Relaxed structures: In0.75Al0.1875Ga0.0625As0.75Sb0.25/In0.4375Ga0.5625Sb on GaSb(001)

Each layer is strained to the substrate's lattice, and an alloy is one quasirandom cell.

A superlattice of the two layers (Al5As17Ga16In27Sb31), relaxed in r2SCAN:
96
Lattice="8.6394 0 0 0 8.6394 0 0 0 37.5973" pbc="T T T"
In 0.028 4.399 0.588
Al 4.311 4.358 0.648
In 8.638 8.56 0.72
Al 4.325 8.59 0.834
Sb 6.42 4.367 2.209
As 2.227 8.51 2.204
As 6.415 8.589 2.183
Sb 2.237 4.444 2.283
In 2.12 2.029 3.709
In 6.535 2.058 3.75
Ga 2.195 6.623 3.825
In 6.446 6.584 3.888
As 0.123 6.538 5.224
As 0.026 2.11 5.285
As 4.199 6.647 5.341
Sb 4.308 2.04 5.403
In 0.116 4.338 6.723
In 4.21 4.445 6.801
Al 4.296 8.54 6.933
In 0.022 8.623 6.856
As 2.256 8.62 8.31
As 6.382 8.602 8.281
As 2.151 4.327 8.406
Sb 6.494 4.336 8.37
In 6.418 2.025 9.945
In 2.21 2.112 9.869
In 2.197 6.516 9.888
In 6.436 6.596 9.971
As 0.021 6.552 11.349
As 0.027 2.077 11.358
As 4.279 2.098 11.546
As 4.293 6.524 11.528
In 0.031 4.331 12.737
Al 4.299 4.322 12.741
Al 4.288 8.615 12.945
In 0.055 8.612 12.969
Sb 6.394 4.316 14.307
As 6.377 8.628 14.292
Sb 2.259 4.416 14.409
As 2.286 8.533 14.438
In 2.162 2.068 15.923
In 6.472 2.053 15.909
In 6.421 6.575 15.931
Ga 2.239 6.572 15.972
As 0.093 6.529 17.263
As 8.634 2.121 17.391
As 4.254 6.535 17.511
Sb 4.32 2.131 17.672
In 0.002 4.366 18.799
Ga 4.315 4.481 18.943
In 0.004 8.6 18.896
Ga 4.311 8.501 19.055
Sb 2.22 4.424 20.501
Sb 6.415 4.372 20.525
Sb 2.204 8.538 20.599
Sb 6.429 8.6 20.615
Ga 6.424 2.194 22.065
Ga 6.47 6.453 22.144
In 2.196 2.194 22.163
Ga 2.175 6.446 22.165
Sb 8.634 6.401 23.647
Sb 8.506 2.26 23.687
Sb 4.331 6.466 23.705
Sb 4.44 2.164 23.804
Ga 4.355 4.349 25.283
Ga 8.585 4.35 25.292
Ga 4.371 8.6 25.274
In 8.599 8.633 25.31
Sb 2.164 4.318 26.748
Sb 2.276 0.011 26.846
Sb 6.455 4.414 26.878
Sb 6.37 8.545 26.975
In 2.209 6.452 28.543
In 2.237 2.197 28.552
In 6.425 2.19 28.563
Ga 6.409 6.448 28.55
Sb 8.528 6.465 30.082
Sb 0.013 2.172 30.198
Sb 4.415 6.443 30.275
Sb 4.33 2.191 30.393
Ga 4.369 8.606 31.816
Ga 4.366 4.351 31.905
In 8.596 4.358 31.899
In 8.591 8.6 31.856
Sb 2.273 8.533 33.386
Sb 6.363 0.019 33.537
Sb 2.263 4.424 33.464
Sb 6.375 4.302 33.602
In 2.226 2.127 35.04
Ga 2.256 6.513 35.05
Ga 6.388 2.133 35.149
Ga 6.393 6.506 35.061
Sb 0.009 6.522 36.422
Sb 8.573 2.125 36.61
Sb 4.322 6.525 36.716
Sb 4.354 2.108 36.848
